Relaxed structures from a DFT study of these cases:
- pseudomorphic Pb on monolayer WSe2
- Pb (Fm-3m)

They can include metastable forms and reference structures, such as a clean host or a free molecule. Learned potentials proposed many of the starting structures, and made any amorphous part.

Whole layers (PbSe2W), relaxed in r2SCAN+rVV10:
4
Lattice="3.2994 0 0 1.6497 2.8574 0 0 0 25.3" pbc="T T F"
Se 1.65 0.959 1.629
W 3.299 0.006 3.294
Se 1.65 0.959 4.966
Pb 3.299 1.886 8.514

Whole layers (PbSe2W), relaxed in r2SCAN+rVV10:
4
Lattice="3.2994 0 0 1.6497 2.8574 0 0 0 25.3" pbc="T T F"
Se 1.65 0.537 1.627
W 1.65 2.442 3.292
Se 1.65 0.537 4.964
Pb 3.299 1.247 8.521

Whole layers (PbSe2W), relaxed in r2SCAN+rVV10:
4
Lattice="3.2994 0 0 1.6497 2.8574 0 0 0 25.3" pbc="T T F"
Se 1.65 0.939 1.819
W 1.65 2.844 3.484
Se 1.65 0.939 5.154
Pb 1.65 0.994 8.687

Whole layers (PbSe2W), relaxed in r2SCAN+rVV10:
4
Lattice="3.2994 0 0 1.6497 2.8574 0 0 0 25.3" pbc="T T F"
Se 1.436 1.316 1.683
W 3.086 0.363 3.348
Se 1.436 1.316 5.019
Pb 1.465 1.291 8.554

Whole layers (PbSe2W), relaxed in PBEsol:
4
Lattice="3.2707 0 0 1.6354 2.8325 0 0 0 25.0799" pbc="T T F"
Se 1.635 0.938 1.784
W 1.635 2.826 3.458
Se 1.635 0.938 5.137
Pb 1.635 0.963 8.621

Whole layers (PbSe2W), relaxed in rev-vdW-DF2:
4
Lattice="3.3045 0 0 1.6523 2.8618 0 0 0 25.3392" pbc="T T F"
Se 1.652 0.946 1.805
W 1.652 2.854 3.487
Se 1.652 0.946 5.175
Pb 1.652 0.978 8.719

Whole layers (Pb2Se2W), relaxed in r2SCAN+rVV10:
5
Lattice="3.2994 0 0 1.6497 2.8574 0 0 0 25.3" pbc="T T F"
Se 1.65 0.199 1.886
W 1.65 2.104 3.551
Se 1.65 0.199 5.222
Pb 1.65 2.101 8.56
Pb 1.65 0.202 11.291

Whole layers (Pb2Se2W), relaxed in r2SCAN+rVV10:
5
Lattice="3.2994 0 0 1.6497 2.8574 0 0 0 25.3" pbc="T T F"
Se 1.65 0.958 1.682
W 3.299 0.005 3.348
Se 1.65 0.958 5.018
Pb 3.299 1.891 8.393
Pb 1.65 2.837 11.157

Whole layers (Pb2Se2W), relaxed in r2SCAN+rVV10:
5
Lattice="3.2994 0 0 1.6497 2.8574 0 0 0 25.3" pbc="T T F"
Se 1.65 0.955 1.721
W 3.299 0.003 3.386
Se 1.65 0.955 5.057
Pb 3.299 1.892 8.349
Pb 1.65 0.939 11.085

Whole layers (Pb2Se2W), relaxed in r2SCAN+rVV10:
5
Lattice="3.2994 0 0 1.6497 2.8574 0 0 0 25.3" pbc="T T F"
Se 1.661 0.96 1.72
W 0.012 0.007 3.386
Se 1.662 0.96 5.055
Pb 3.244 1.862 8.381
Pb 0.844 0.478 11.216

Whole layers (Pb2Se2W), relaxed in PBEsol:
5
Lattice="3.2707 0 0 1.6354 2.8325 0 0 0 25.0799" pbc="T T F"
Se 1.635 0.949 1.692
W 3.271 0.004 3.365
Se 1.635 0.949 5.045
Pb 3.271 1.873 8.246
Pb 1.635 0.928 11.036

Whole layers (Pb2Se2W), relaxed in rev-vdW-DF2:
5
Lattice="3.3045 0 0 1.6523 2.8618 0 0 0 25.3392" pbc="T T F"
Se 1.652 0.957 1.704
W 3.304 0.003 3.385
Se 1.652 0.957 5.074
Pb 3.305 1.894 8.341
Pb 1.653 0.939 11.166

Whole layers (Pb3Se2W), relaxed in r2SCAN+rVV10:
6
Lattice="3.2994 0 0 1.6497 2.8574 0 0 0 25.3" pbc="T T F"
Se 1.65 0.949 1.471
W 1.65 2.853 3.136
Se 1.65 0.949 4.807
Pb 3.299 1.899 8.279
Pb 1.65 0.943 11.297
Pb 3.299 1.899 14.374

Whole layers (Pb3Se2W), relaxed in r2SCAN+rVV10:
6
Lattice="3.2994 0 0 1.6497 2.8574 0 0 0 25.3" pbc="T T F"
Se 1.529 0.888 1.519
W 4.828 2.793 3.184
Se 1.529 0.888 4.855
Pb 3.146 1.8 8.345
Pb 1.495 0.846 11.31
Pb 4.795 2.753 14.309

Whole layers (Pb3Se2W), relaxed in r2SCAN+rVV10:
6
Lattice="3.2994 0 0 1.6497 2.8574 0 0 0 25.3" pbc="T T F"
Se 1.65 0.183 1.663
W 1.65 2.088 3.328
Se 1.65 0.183 4.998
Pb 1.65 2.115 8.527
Pb 1.65 0.217 11.485
Pb 3.299 1.172 14.482

Whole layers (Pb3Se2W), relaxed in r2SCAN+rVV10:
6
Lattice="3.2994 0 0 1.6497 2.8574 0 0 0 25.3" pbc="T T F"
Se 3.299 2.109 1.65
W 1.65 1.157 3.315
Se 3.299 2.109 4.986
Pb 3.299 0.149 8.468
Pb 1.65 1.272 11.497
Pb 3.299 0.116 14.565

Whole layers (Pb3Se2W), relaxed in r2SCAN+rVV10:
6
Lattice="3.2994 0 0 1.6497 2.8574 0 0 0 25.3" pbc="T T F"
Se 1.712 0.241 1.687
W 1.712 2.146 3.352
Se 1.712 0.241 5.022
Pb 1.864 2.223 8.556
Pb 1.862 0.317 11.515
Pb 3.51 1.269 14.512

Whole layers (Pb3Se2W), relaxed in r2SCAN+rVV10:
6
Lattice="3.2994 0 0 1.6497 2.8574 0 0 0 25.3" pbc="T T F"
Se 1.65 0.943 1.487
W 1.65 2.847 3.152
Se 1.65 0.942 4.823
Pb 3.299 2.198 8.293
Pb 1.65 2.225 11.316
Pb 3.299 2.235 14.362

Whole layers (Pb3Se2W), relaxed in r2SCAN+rVV10:
6
Lattice="3.2994 0 0 1.6497 2.8574 0 0 0 25.3" pbc="T T F"
Se 1.788 1.022 1.534
W 0.138 0.069 3.199
Se 1.788 1.022 4.87
Pb 3.437 1.982 8.354
Pb 0.137 0.077 11.323
Pb 1.785 1.028 14.315

Whole layers (Pb3Se2W), relaxed in PBEsol:
6
Lattice="3.2707 0 0 1.6354 2.8325 0 0 0 25.0799" pbc="T T F"
Se 1.634 0.875 1.442
W 1.634 2.763 3.115
Se 1.634 0.874 4.795
Pb 3.272 2.23 8.229
Pb 1.637 2.267 11.254
Pb 3.272 2.283 14.289

Whole layers (Pb3Se2W), relaxed in rev-vdW-DF2:
6
Lattice="3.3045 0 0 1.6523 2.8618 0 0 0 25.3392" pbc="T T F"
Se 1.652 0.938 1.468
W 1.652 2.846 3.15
Se 1.652 0.938 4.838
Pb 3.305 2.199 8.287
Pb 1.652 2.24 11.355
Pb 3.305 2.249 14.444
